Relaxed surfaces of PbGeO4 (I41/a)

Miller indices refer to the conventional cell with roughly a = 5.0 Å, c = 11.0 Å. A slab's termination, or an adsorbate's site, needn't be the most stable one. Unless it was free, the lattice is the bulk crystal's, which may come from another functional.

A (001) slab with GePb3O2 beyond the crystal's formula (Ge10O38Pb12), relaxed in r2SCAN+rVV10:
60
Lattice="4.9063 0 0 0 9.8126 0 0 0 30.1372" pbc="T T F"
O 0.489 7.81 7.322
Pb 3.689 9.116 7.647
Pb 4.445 3.853 8.046
O 1.4 5.072 8.127
Ge 1.242 6.76 8.473
O 2.798 7.501 8.88
O 0.265 2.077 9.25
O 3.736 9.655 9.873
O 4.054 4.782 10.004
O 0.594 7.128 10.121
Ge 4.699 1.116 10.637
Pb 2.214 3.447 10.733
Pb 2.312 8.422 10.959
Ge 4.722 5.832 11.223
O 1.235 0.398 11.374
O 3.748 2.032 11.791
O 1.319 5.236 11.911
O 3.523 6.95 11.874
O 3.812 4.618 12.718
O 1.165 7.744 12.763
O 3.556 9.366 12.757
O 1.336 2.772 12.855
Pb 2.517 1.203 13.647
Ge 0.047 3.655 13.678
Pb 2.419 6.107 13.694
Ge 4.85 8.6 13.718
O 0.814 0.13 14.462
O 4.005 2.482 14.614
O 4.035 7.287 14.587
O 0.909 4.872 14.662
O 3.324 4.979 15.55
O 1.544 7.394 15.475
O 3.354 9.784 15.523
O 1.639 2.324 15.675
Ge 2.509 3.666 16.419
Pb 0.034 6.158 16.443
Pb 4.842 1.25 16.49
Ge 2.406 8.611 16.459
O 1.118 9.494 17.282
O 3.804 2.9 17.38
O 1.288 4.522 17.374
O 3.547 7.648 17.419
O 1.134 7.03 18.226
O 3.612 0.422 18.346
O 3.836 5.316 18.263
O 1.218 2.055 18.763
Ge 2.638 6.434 18.914
Pb 0.141 3.844 19.178
Pb 0.239 8.818 19.405
Ge 2.66 1.337 19.5
O 1.859 5.137 20.016
O 3.306 7.483 20.133
O 3.623 2.611 20.265
O 2.188 0.377 20.887
O 4.561 4.765 21.258
Ge 1.211 5.506 21.664
O 1.053 7.194 22.011
Pb 2.915 8.413 22.091
Pb 3.671 3.15 22.491
O 1.965 4.455 22.815

A (001) slab with Pb4O2 beyond the crystal's formula (Ge8O34Pb12), relaxed in r2SCAN+rVV10:
54
Lattice="6.9386 0 0 0 6.9386 0 0 0 28.3407" pbc="T T F"
Pb 2.621 3.123 7.193
Pb 6.056 5.509 7.189
O 0.851 4.286 7.716
O 6.504 0.424 8.262
O 2.276 1.29 8.353
O 2.997 4.054 9.156
O 5.682 4.664 9.193
Ge 0.888 0.85 9.332
Pb 4.373 0.865 9.957
Pb 0.863 4.318 9.952
O 0.45 2.271 10.32
Ge 4.327 4.338 10.27
O 1.249 6.365 10.346
O 4.625 2.853 11.116
O 4.064 5.822 11.133
O 2.797 1.081 11.822
O 2.24 4.061 11.815
O 5.851 0.652 11.883
O 6.461 4.595 11.874
Ge 2.605 2.576 12.736
Pb 6.044 2.601 12.818
Pb 2.621 6.074 12.794
Ge 6.067 6.084 12.774
O 1.082 2.318 13.628
O 0.655 6.38 13.645
O 4.062 2.875 13.713
O 4.603 5.771 13.73
O 2.877 0.594 14.628
O 2.335 4.636 14.61
O 5.857 1.151 14.712
O 6.284 4.028 14.696
Pb 0.894 0.869 15.523
Pb 4.318 4.334 15.547
Ge 4.334 0.894 15.605
Ge 0.872 4.324 15.567
O 4.142 2.389 16.519
O 1.087 2.818 16.458
O 0.477 5.813 16.467
O 4.698 6.347 16.525
O 2.314 0.617 17.225
O 2.875 4.586 17.208
O 6.489 1.198 18.021
O 5.69 4.043 17.994
Ge 2.612 6.07 18.071
Pb 2.566 2.605 18.384
Pb 6.075 6.09 18.388
Ge 6.051 2.619 19.009
O 1.257 5.744 19.148
O 3.942 6.353 19.185
O 4.663 2.179 19.988
O 0.435 3.045 20.079
O 6.087 6.121 20.625
Pb 4.318 0.347 21.148
Pb 0.883 4.899 21.151

A (001) slab with GePb3O2 beyond the crystal's formula (Ge10O38Pb12), relaxed in r2SCAN+rVV10:
60
Lattice="4.9063 0 0 0 9.8126 0 0 0 30.1372" pbc="T T F"
O 2.149 2.362 7.445
Pb 0.068 1.637 7.54
O 4.487 3.726 8.021
Pb 1.314 7.013 8.13
Ge 2.826 3.572 8.469
O 2.126 5.141 8.834
O 2.906 7.897 9.373
O 4.708 1.44 9.814
O 0.283 6.487 10.03
O 2.515 3.048 10.181
Pb 1.4 9.722 10.731
Ge 3.797 7.316 10.764
Pb 1.397 4.859 10.994
Ge 3.932 2.253 11.141
O 4.61 3.811 11.656
O 2.917 6.124 11.723
O 4.416 8.674 11.662
O 2.791 1.249 12.022
O 0.3 1.364 12.596
O 2.173 3.791 12.848
O 0.443 6.104 12.793
O 2.011 8.622 12.806
Ge 1.263 2.465 13.62
Pb 3.68 9.764 13.591
Pb 3.771 4.973 13.748
Ge 1.251 7.359 13.754
O 4.861 3.296 14.516
O 2.387 1.531 14.607
O 2.554 6.516 14.629
O 4.857 8.235 14.581
O 4.805 0.843 15.508
O 0.066 5.829 15.53
O 2.498 4.064 15.621
O 2.502 8.937 15.556
Ge 1.202 0.001 16.384
Pb 3.588 2.386 16.389
Ge 1.19 4.895 16.517
Pb 3.68 7.408 16.546
O 2.01 1.256 17.344
O 0.28 3.568 17.289
O 0.442 8.55 17.331
O 2.153 5.995 17.541
O 4.569 6.111 18.115
O 4.442 1.235 18.415
O 2.75 3.549 18.481
O 2.943 8.498 18.475
Ge 3.427 5.107 18.996
Pb 1.056 2.501 19.143
Ge 3.562 0.044 19.374
Pb 1.053 7.45 19.406
O 4.844 4.311 19.956
O 2.171 0.873 20.107
O 2.652 5.919 20.323
O 4.454 9.275 20.765
O 0.327 2.219 21.304
Ge 4.534 3.787 21.669
Pb 1.139 0.347 22.007
O 2.872 3.633 22.116
Pb 2.385 5.722 22.598
O 0.304 4.998 22.692

A (001) slab with Pb2 beyond the crystal's formula (Ge10O40Pb12), relaxed in r2SCAN+rVV10:
62
Lattice="4.9063 0 0 0 9.8126 0 0 0 30.1372" pbc="T T F"
O 0.539 1.308 7.124
O 1.916 8.51 7.124
Pb 3.771 2.478 7.945
Pb 3.588 7.338 7.945
Ge 1.227 0.002 8.009
O 2.52 0.83 8.985
O 4.839 8.985 8.984
O 2.724 3.79 9.936
O 4.636 6.024 9.936
O 4.672 1.62 9.953
O 2.688 8.195 9.953
Ge 3.68 0.001 10.342
Pb 1.399 2.407 11.012
Ge 3.68 4.907 10.953
Pb 1.054 7.407 11.012
O 2.556 0.756 11.624
O 4.805 9.058 11.623
O 0.063 4.017 11.8
O 2.39 5.797 11.8
O 0.181 1.641 12.843
O 2.507 3.313 12.773
O 4.853 6.501 12.773
O 2.272 8.173 12.843
Pb 1.226 0 13.666
Ge 3.75 2.436 13.689
Pb 1.226 4.907 13.655
Ge 3.609 7.377 13.689
O 2.855 1.174 14.542
O 4.505 8.639 14.542
O 4.571 3.723 14.595
O 2.789 6.089 14.594
O 2.118 3.724 15.543
O 0.335 6.089 15.543
O 0.402 1.173 15.595
O 2.052 8.639 15.595
Ge 1.297 2.435 16.448
Ge 1.157 7.377 16.448
Pb 3.68 0 16.471
Pb 3.68 4.906 16.482
O 2.634 1.639 17.294
O 4.725 8.172 17.294
O 0.053 3.312 17.364
O 2.4 6.499 17.364
O 2.516 4.015 18.338
O 4.843 5.796 18.337
O 0.102 0.754 18.514
O 2.351 9.057 18.513
Pb 3.852 2.406 19.125
Pb 3.507 7.405 19.125
Ge 1.226 4.905 19.184
Ge 1.226 9.812 19.795
O 2.219 1.618 20.184
O 0.27 3.789 20.201
O 2.182 6.022 20.201
O 0.234 8.193 20.184
O 0.067 0.827 21.153
O 2.386 8.982 21.152
Ge 3.68 9.811 22.128
Pb 1.318 2.475 22.192
Pb 1.136 7.335 22.192
O 2.99 1.303 23.013
O 4.368 8.505 23.013

A (001) slab with Pb2O2 beyond the crystal's formula (Ge8O34Pb10), relaxed in r2SCAN+rVV10:
52
Lattice="4.9063 0 0 0 9.8126 0 0 0 28.3407" pbc="T T F"
Pb 0.158 8.609 7.351
O 2.264 8.904 7.976
O 0.604 7.116 8.919
O 1.093 2.478 9.004
O 3.754 4.793 8.982
O 4.386 0.022 9.108
Ge 4.698 5.962 9.908
Ge 0.191 1.337 9.997
Pb 2.509 8.637 9.989
Pb 2.42 3.66 10.108
O 3.521 6.935 10.842
O 3.768 2.133 10.855
O 1.075 5.184 10.857
O 1.393 0.425 10.951
O 1.247 7.738 11.839
O 1.291 2.811 11.914
O 3.57 4.546 11.918
O 3.675 9.427 11.869
Ge 4.898 3.694 12.744
Pb 2.478 1.192 12.797
Pb 2.422 6.181 12.775
Ge 0.015 8.579 12.789
O 0.855 0.039 13.689
O 4.05 2.422 13.662
O 0.855 4.944 13.668
O 4.061 7.302 13.663
O 3.309 0.032 14.679
O 1.598 2.414 14.652
O 3.299 4.964 14.678
O 1.598 7.321 14.672
Pb 4.882 1.261 15.543
Ge 2.438 3.686 15.552
Pb 0.031 6.085 15.566
Ge 2.461 8.572 15.596
O 3.79 7.72 16.422
O 1.162 9.455 16.426
O 3.685 2.839 16.472
O 1.206 4.528 16.502
O 1.06 2.028 17.389
O 3.592 0.32 17.485
O 3.838 5.331 17.499
O 1.378 7.081 17.484
Pb 0.033 8.605 18.233
Ge 2.262 1.116 18.344
Pb 4.85 3.629 18.352
Ge 2.662 6.304 18.433
O 2.973 2.431 19.233
O 1.361 9.788 19.337
O 1.849 5.149 19.422
O 3.605 7.473 19.359
O 0.189 3.362 20.365
Pb 2.295 3.657 20.99

A (001) slab with GePbO2 beyond the crystal's formula (Ge8O30Pb8), relaxed in r2SCAN+rVV10:
46
Lattice="6.9386 0 0 0 6.9386 0 0 0 24.5689" pbc="T T F"
O 2.266 4.102 7.124
O 6.257 0.406 7.236
O 2.34 0.911 7.202
Pb 0.131 4.368 7.73
Pb 4.284 0.742 8.114
Ge 0.839 0.763 8.172
Ge 3.365 4.098 8.403
O 4.615 2.85 8.49
O 4.015 5.679 8.884
O 0.517 2.316 8.971
O 1.054 6.2 9.108
O 5.64 0.563 10.008
O 2.904 1.057 10.009
O 2.492 3.93 10.015
O 6.268 4.488 10.013
Pb 6.135 2.525 10.793
Pb 2.52 6.03 10.881
Ge 6.049 6.003 10.891
Ge 2.634 2.455 11.042
O 1.073 2.34 11.819
O 4.186 2.783 11.822
O 4.525 5.796 11.816
O 0.597 6.341 11.802
O 2.752 0.687 12.746
O 5.865 1.129 12.75
O 6.342 4.067 12.767
O 2.413 4.612 12.753
Ge 4.304 1.014 13.527
Ge 0.89 4.405 13.677
Pb 4.419 4.378 13.688
Pb 0.804 0.944 13.776
O 4.034 2.412 14.56
O 1.298 2.907 14.561
O 0.671 5.92 14.556
O 4.447 6.478 14.554
O 5.884 4.208 15.461
O 6.421 1.154 15.598
O 2.924 4.729 15.685
O 2.324 0.619 16.079
Ge 3.573 6.31 16.166
Ge 6.099 2.706 16.397
Pb 2.655 2.727 16.455
Pb 6.808 6.039 16.839
O 0.681 3.063 17.333
O 4.599 2.558 17.367
O 4.672 6.306 17.445

A (001) slab with O4 beyond the crystal's formula (Ge8O36Pb8), relaxed in r2SCAN+rVV10:
52
Lattice="6.9386 0 0 0 6.9386 0 0 0 30.1372" pbc="T T F"
O 0.811 5.56 7.555
O 0.94 5.87 8.706
O 6.279 0.716 9.887
O 2.444 1.009 9.89
O 2.8 4.17 9.887
O 5.864 4.447 9.881
Ge 0.893 0.87 10.768
Ge 4.333 4.326 10.767
Pb 4.356 0.867 10.938
Pb 0.861 4.342 10.9
O 0.662 2.361 11.714
O 4.552 2.846 11.745
O 4.13 5.822 11.723
O 1.088 6.319 11.728
O 5.774 0.662 12.793
O 2.907 1.074 12.79
O 2.301 4.129 12.786
O 6.382 4.546 12.786
Ge 2.605 2.604 13.646
Ge 6.073 6.069 13.646
Pb 6.072 2.608 13.691
Pb 2.6 6.068 13.681
O 1.104 2.304 14.548
O 4.573 5.775 14.549
O 4.1 2.898 14.557
O 0.631 6.365 14.554
O 2.838 0.571 15.58
O 5.835 1.165 15.589
O 6.307 4.043 15.583
O 2.366 4.633 15.588
Pb 0.867 0.861 16.447
Ge 4.334 0.866 16.491
Ge 0.866 4.339 16.491
Pb 4.338 4.34 16.456
O 4.032 2.395 17.347
O 1.164 2.807 17.344
O 0.556 5.862 17.351
O 4.637 6.279 17.351
O 2.387 0.623 18.392
O 6.277 1.108 18.424
O 5.851 4.089 18.409
O 2.809 4.586 18.414
Pb 2.582 2.603 19.2
Pb 6.077 6.066 19.237
Ge 6.046 2.599 19.369
Ge 2.606 6.081 19.37
O 4.495 2.46 20.247
O 0.66 2.753 20.25
O 1.075 5.961 20.257
O 4.139 6.238 20.25
O 5.999 4.537 21.431
O 6.127 4.848 22.582

A (001) slab with O4 beyond the crystal's formula (Ge8O36Pb8, net moment 4 μB), relaxed in r2SCAN+rVV10:
52
Lattice="6.9386 0 0 0 6.9386 0 0 0 30.1372" pbc="T T F"
O 0.089 5.866 7.406
O 0.977 5.732 8.207
O 6.251 0.726 9.891
O 2.426 1.012 9.891
O 2.796 4.176 9.901
O 5.879 4.47 9.897
Ge 0.87 0.869 10.757
Ge 4.338 4.332 10.776
Pb 4.337 0.869 10.927
Pb 0.87 4.341 10.904
O 0.662 2.362 11.714
O 4.548 2.844 11.743
O 4.127 5.828 11.73
O 1.078 6.315 11.717
O 5.772 0.662 12.792
O 2.902 1.072 12.792
O 2.298 4.132 12.791
O 6.377 4.545 12.788
Ge 2.603 2.604 13.646
Ge 6.072 6.071 13.645
Pb 6.072 2.605 13.684
Pb 2.602 6.07 13.687
O 1.102 2.306 14.549
O 4.101 2.897 14.553
O 4.573 5.776 14.551
O 0.632 6.366 14.551
O 2.838 0.572 15.584
O 5.836 1.163 15.589
O 6.307 4.041 15.586
O 2.366 4.632 15.586
Pb 0.866 0.864 16.453
Ge 4.336 0.866 16.492
Ge 0.867 4.337 16.492
Pb 4.337 4.338 16.451
O 4.036 2.397 17.345
O 1.167 2.807 17.345
O 0.562 5.863 17.349
O 4.64 6.276 17.346
O 2.39 0.626 18.394
O 6.277 1.107 18.423
O 5.861 4.092 18.421
O 2.811 4.58 18.408
Pb 2.601 2.601 19.21
Pb 6.068 6.066 19.233
Ge 6.069 2.601 19.38
Ge 2.601 6.076 19.361
O 4.513 2.457 20.246
O 0.687 2.743 20.246
O 1.059 5.938 20.24
O 4.142 6.232 20.236
O 5.962 4.676 21.93
O 6.849 4.542 22.731
